Relaxed surfaces of V3B2 (P4/mbm)

Miller indices refer to the conventional cell with roughly a = 5.7 Å, c = 3.0 Å. A slab's termination, or an adsorbate's site, needn't be the most stable one. Unless it was free, the lattice is the bulk crystal's, which may come from another functional.

A (201) slab (20 B and 30 V atoms), relaxed in r2SCAN:
50
Lattice="5.701 0 0 0 8.2863 0 0 0 23.7513" pbc="T T F"
B 3.49 2.63 7.352
B 5.062 6.773 7.352
V 3.944 0.367 7.551
V 4.607 4.51 7.551
V 5.66 2.167 7.693
V 2.891 6.31 7.693
B 2.207 1.716 8.049
B 0.643 5.86 8.049
V 1.875 3.948 8.117
V 0.976 8.091 8.117
B 5.08 0.67 9.369
B 3.472 4.813 9.369
V 3.86 2.559 9.554
V 4.692 6.703 9.554
V 2.858 0.21 9.774
V 5.694 4.353 9.774
V 1.027 2.015 10.079
V 1.823 6.158 10.079
B 2.213 3.928 10.276
B 0.638 8.071 10.276
B 5.075 2.841 11.42
B 3.477 6.984 11.42
V 4.694 0.611 11.583
V 3.857 4.754 11.583
V 2.851 2.403 11.876
V 0 6.546 11.876
V 1.844 0.051 12.168
V 1.007 4.194 12.168
B 0.626 1.964 12.331
B 2.224 6.107 12.331
B 3.488 0.878 13.475
B 5.063 5.021 13.475
V 4.674 2.79 13.672
V 3.878 6.933 13.672
V 0.007 0.452 13.977
V 2.843 4.595 13.977
V 1.841 2.246 14.198
V 1.009 6.389 14.198
B 0.621 4.136 14.383
B 2.229 8.279 14.383
V 3.826 0.857 15.634
V 4.725 5.001 15.634
B 3.494 3.089 15.702
B 5.058 7.232 15.702
V 0.041 2.639 16.058
V 2.81 6.782 16.058
V 1.094 0.295 16.2
V 1.757 4.439 16.2
B 2.211 2.175 16.399
B 0.639 6.318 16.399

A (211) slab (24 B and 36 V atoms), relaxed in r2SCAN with the first 22 atoms held:
60
Lattice="6.4453 0 0 -2.8052 7.797 0 0 0 25.6019" pbc="T T F"
V 2.238 5.443 10.544
B 4.199 1.283 11.19
V 3.838 3.518 11.169
B -1.128 7.013 11.3
V 3.158 7.677 11.448
V -0.284 2.451 11.516
V -0.086 5.023 11.584
B 4.2 5.687 11.731
B 1.679 3.619 11.842
V 2.04 1.385 11.863
V 0.835 7.257 12.488
B 2.796 3.098 13.135
V 2.435 5.332 13.114
B 0.275 1.03 13.245
V 4.561 1.694 13.393
V 4.759 4.266 13.46
V -1.489 6.837 13.528
B 2.798 7.501 13.676
V 0.637 3.199 13.807
B 0.276 5.434 13.786
V 2.238 1.274 14.433
V 1.033 7.147 15.058
B 4.262 5.508 7.35
V -2.668 7.634 7.394
B 1.642 3.36 7.488
V -0.292 6.634 7.604
V -0.442 4.074 7.663
V 2.75 1.401 7.796
B 0.634 2.051 7.821
V 2.042 5.496 8.015
B 1.67 7.73 7.969
V 3.605 3.65 8.521
V 5.234 1.711 9.161
B 2.785 7.252 9.262
B 0.269 5.212 9.36
V 1.125 0.621 9.535
V -1.888 5.864 9.53
V 1.316 3.204 9.684
B -0.855 3.87 9.778
B 3.084 1.817 9.902
V 0.634 7.361 9.927
B 1.393 4.895 15.065
B 5.336 2.848 15.194
V 3.181 3.51 15.298
V -0.087 0.852 15.45
V 3.353 6.087 15.432
B 4.202 1.5 15.619
B -1.124 7.26 15.724
V -0.757 5.005 15.801
V 0.855 3.107 16.514
V 2.42 1.191 16.978
V 1.786 5.356 17.144
B -0.016 6.749 17.081
V 4.924 2.626 17.32
B 3.923 4.662 17.288
V 4.771 0.091 17.403
B 2.845 3.335 17.493
B 0.228 1.258 17.64
V -2.168 6.892 17.582
V -0.471 4.92 18.178

A (110) slab (12 B and 18 V atoms), relaxed in r2SCAN with the first 10 atoms held:
30
Lattice="3.0067 0 0 0 8.0625 0 0 0 26.1094" pbc="T T F"
V 1.503 2.016 11.311
V 0 0 11.889
V 0 4.031 11.889
V 1.503 6.047 12.467
B 0 2.016 13.012
V 1.503 0.578 13.905
V 1.503 3.453 13.905
B 0 5.154 13.905
B 0 6.94 13.905
B 0 2.016 14.798
V 1.503 6.047 7.438
V 0 4.078 7.819
V 0 8.015 7.819
V 1.503 2.016 8.502
B 0 6.047 9.006
B 0 1.114 9.847
B 0 2.917 9.847
V 1.503 4.609 9.883
V 1.503 7.485 9.883
B 0 6.047 10.786
V 1.503 6.047 15.336
V 0 4.045 15.91
V 0 8.048 15.91
V 1.503 2.016 16.564
B 0 6.047 16.966
B 0 1.122 17.825
B 0 2.909 17.825
V 1.503 4.632 17.953
V 1.503 7.461 17.953
B 0 6.047 18.663

A (111) slab (40 B and 60 V atoms), relaxed in r2SCAN:
100
Lattice="8.0625 0 0 0 10.058 0 0 0 26.6107" pbc="T T F"
B 5.213 5.398 7.431
B 6.881 5.398 7.431
V 2.016 2.335 7.741
V 6.047 7.309 7.747
B 2.016 4.454 7.901
B 6.047 9.53 7.865
V 4.066 3.619 8.38
V 8.027 3.619 8.38
V 0.033 8.685 8.433
V 3.998 8.685 8.433
V 0.55 6.076 8.507
V 3.481 6.076 8.507
V 4.655 1.023 8.577
V 7.439 1.023 8.577
B 2.016 7.712 9.079
B 6.047 2.64 9.162
V 6.047 4.926 9.411
V 2.016 9.976 9.392
B 1.106 1.994 9.657
B 2.925 1.994 9.657
B 5.142 7.031 9.691
B 6.952 7.031 9.691
V 2.016 4.036 10.069
V 6.047 9.063 10.072
B 2.016 6.298 10.206
B 6.047 1.25 10.267
V 0.01 0.361 10.884
V 4.021 0.361 10.884
V 4.615 2.879 10.901
V 7.479 2.879 10.901
V 4.034 5.388 10.879
V 8.059 5.388 10.879
V 0.587 7.914 10.877
V 3.444 7.914 10.877
B 6.047 4.49 11.592
B 2.016 9.524 11.574
V 2.016 1.735 11.747
V 6.047 6.759 11.754
B 1.118 3.777 12.098
B 2.914 3.777 12.098
B 5.15 8.802 12.111
B 6.943 8.802 12.111
V 2.016 5.834 12.441
V 6.047 0.796 12.467
B 6.047 3.052 12.644
B 2.016 8.087 12.631
V 0 2.161 13.305
V 4.031 2.161 13.305
V 4.609 4.676 13.307
V 7.485 4.676 13.307
V 0 7.19 13.305
V 4.031 7.19 13.305
V 0.577 9.705 13.304
V 3.454 9.705 13.304
B 2.016 1.27 13.967
B 6.047 6.293 13.98
V 2.016 3.527 14.144
V 6.047 8.546 14.17
B 5.149 0.546 14.513
B 6.945 0.546 14.513
B 1.119 5.579 14.5
B 2.912 5.579 14.5
V 6.047 2.587 14.864
V 2.016 7.622 14.856
B 6.047 4.857 15.036
B 2.016 9.89 15.019
V 0.584 1.443 15.71
V 3.448 1.443 15.71
V 4.042 3.962 15.727
V 8.052 3.962 15.727
V 4.618 6.467 15.733
V 7.476 6.467 15.733
V 0.003 8.993 15.732
V 4.028 8.993 15.732
B 2.016 3.073 16.344
B 6.047 8.082 16.405
V 6.047 0.287 16.541
V 2.016 5.318 16.538
B 1.111 7.35 16.919
B 2.921 7.35 16.919
B 5.137 2.329 16.953
B 6.957 2.329 16.953
V 6.047 4.405 17.219
V 2.016 9.454 17.2
B 2.016 1.683 17.448
B 6.047 6.668 17.532
V 0.624 3.299 18.034
V 3.408 3.299 18.034
V 4.581 8.305 18.104
V 7.512 8.305 18.104
V 0.035 0.703 18.231
V 3.996 0.703 18.231
V 4.065 5.696 18.178
V 8.029 5.696 18.178
B 2.016 4.851 18.746
B 6.047 9.927 18.71
V 6.047 1.988 18.869
V 2.016 7.072 18.863
B 1.182 8.983 19.179
B 2.849 8.983 19.179

A (221) slab (28 B and 42 V atoms), relaxed in r2SCAN with the first 26 atoms held:
70
Lattice="8.0625 0 0 4.0312 7.2396 0 0 0 25.8945" pbc="T T F"
B 6.047 6.867 10.819
V 6.047 1.18 11.204
V 4.031 2.75 11.561
V 8.062 2.75 11.561
B 9.185 6.37 11.561
B 10.971 6.37 11.561
V 10.078 4.321 11.918
B 6.047 5.872 12.303
V 0.578 0.379 12.398
V 3.453 0.379 12.398
B 2.016 2.125 12.493
V 6.047 3.677 12.878
B 5.154 1.628 13.235
B 6.94 1.628 13.235
V 4.031 5.247 13.235
V 8.062 5.247 13.235
V 10.078 6.818 13.592
B 2.016 1.13 13.977
V 3.453 2.876 14.072
V 8.641 2.876 14.072
B 10.078 4.623 14.167
V 6.047 6.174 14.552
V 4.031 0.505 14.909
V 8.062 0.505 14.909
B 5.154 4.125 14.909
B 6.94 4.125 14.909
B 10.078 5.601 7.332
V 4.704 0.14 7.505
V 7.39 0.14 7.505
B 6.047 1.754 7.602
V 2.016 3.435 7.954
V 4.05 5.025 8.135
V 8.044 5.025 8.135
B 1.16 1.348 8.228
B 2.872 1.348 8.228
V 6.047 6.573 8.669
V 4.597 2.598 9.018
V 7.497 2.598 9.018
B 6.047 0.837 9.055
B 6.047 4.37 9.094
V 10.078 5.908 9.551
V 4.017 0.238 9.872
V 8.077 0.238 9.872
B 2.92 3.881 9.862
B 9.174 3.881 9.862
V 2.016 1.833 10.274
B 6.047 3.365 10.593
V 4.621 5.111 10.71
V 7.472 5.111 10.71
V 6.047 2.074 15.231
B 10.078 3.624 15.645
V 3.449 5.386 15.78
V 8.644 5.386 15.78
B 10.078 7.134 15.883
V 2.016 1.419 16.16
B 5.141 6.622 16.57
B 6.952 6.622 16.57
V 4.033 3.007 16.705
V 8.061 3.007 16.705
V 6.047 4.585 16.881
V 4.567 0.639 17.412
V 7.527 0.639 17.412
B 6.047 2.372 17.424
B 10.078 6.161 17.437
V 10.078 3.915 17.773
B 1.177 1.861 18.197
B 2.854 1.861 18.197
V 4.069 5.448 18.2
V 8.025 5.448 18.2
V 6.047 7.141 18.454

A (211) slab (48 B and 72 V atoms), relaxed in r2SCAN:
120
Lattice="8.2863 0 0 -3.9224 12.1295 0 0 0 26.2274" pbc="T T F"
V 0.004 0.084 7.424
V -0.193 5.283 8.017
B 5.927 5.565 7.971
V 1.944 11.291 8.033
B -0.229 11.627 7.972
B 2.599 2.679 8.117
B 4.804 8.741 8.104
V 6.346 3.41 8.21
V 0.22 9.435 8.215
V 4.004 4.401 8.28
B 3.902 10.186 8.307
V -2.112 10.452 8.292
B 1.746 4.098 8.448
V 2.551 8.393 8.414
B 6.725 1.146 8.514
V 0.383 2.356 8.471
V 4.484 1.562 8.624
B 0.605 7.235 8.593
V -1.615 7.635 8.638
V 2.168 0.723 9.092
V 4.396 6.8 9.135
V 2.026 5.929 9.779
V 4.195 11.98 9.796
B 5.872 0.277 9.881
B -0.223 6.35 9.885
B 4.818 3.337 9.975
B -1.296 9.405 9.999
V 0.213 4.097 10.169
V 6.159 5.151 10.156
V 2.384 10.15 10.162
V 0.045 11.212 10.162
V 2.583 3.045 10.316
V 4.746 9.115 10.301
B 3.938 4.857 10.397
B -2.177 10.924 10.411
B 0.671 1.838 10.544
V 6.715 2.259 10.543
B 2.845 7.914 10.518
V 0.599 8.335 10.552
V 4.352 1.415 11.161
V -1.757 7.48 11.169
V 2.014 0.558 11.803
B -0.213 0.974 11.819
V 4.191 6.625 11.797
B 1.966 7.034 11.798
B -1.302 4.045 11.93
B 0.876 10.113 11.93
V 2.411 4.794 12.128
V 0.059 5.853 12.069
V 4.589 10.857 12.137
V 2.233 11.914 12.075
V 4.758 3.746 12.215
V -1.355 9.808 12.22
B 6.11 5.551 12.369
B 0.007 11.616 12.368
B 2.844 2.555 12.478
V 0.615 2.971 12.488
B 5.016 8.624 12.475
V 2.792 9.037 12.482
V 6.545 2.118 13.114
V 0.442 8.18 13.113
V 4.196 1.262 13.745
V -1.914 7.328 13.739
B 4.144 7.743 13.749
B 1.971 1.675 13.753
B 0.877 4.747 13.859
B 3.058 10.812 13.859
V 0.056 0.49 14.008
V 2.23 6.552 14.012
V 4.577 5.504 14.099
V -1.524 11.57 14.09
V -1.358 4.445 14.158
V 0.832 10.514 14.152
B 6.112 0.186 14.297
B 0.003 6.253 14.298
B 5.021 3.265 14.43
V 2.797 3.673 14.431
B -1.086 9.325 14.409
V 4.974 9.74 14.425
V 0.459 2.818 15.059
V 2.635 8.884 15.066
V 6.389 1.963 15.675
B 4.142 2.385 15.71
V 0.272 8.04 15.685
B -1.97 8.461 15.683
B 3.049 5.441 15.831
B -3.044 11.504 15.816
V 2.241 1.183 15.927
V 4.404 7.253 15.912
V 4.604 0.148 16.065
V 0.828 5.148 16.072
V -1.512 6.201 16.059
V 3.02 11.216 16.066
B -0.003 0.893 16.229
B -1.076 3.948 16.342
B 2.169 6.961 16.252
B 1.116 10.021 16.346
V 4.962 4.369 16.448
V -1.13 10.448 16.432
V 2.591 3.498 17.092
V 4.82 9.575 17.136
V 0.316 2.663 17.59
B 6.383 3.063 17.634
V 2.503 8.736 17.603
B 0.263 9.152 17.713
V 4.436 1.906 17.814
B 5.241 6.2 17.78
V -1.682 7.942 17.756
B 3.085 0.112 17.921
V 2.983 5.897 17.948
V -3.109 11.976 17.935
V 6.767 0.863 18.012
V 0.641 6.889 18.018
B 2.183 1.557 18.123
B 4.388 7.619 18.111
V -1.105 5.015 18.211
V 1.121 11.136 18.194
B 1.06 4.733 18.256
B 3.294 10.801 18.255
V -1.303 10.214 18.803
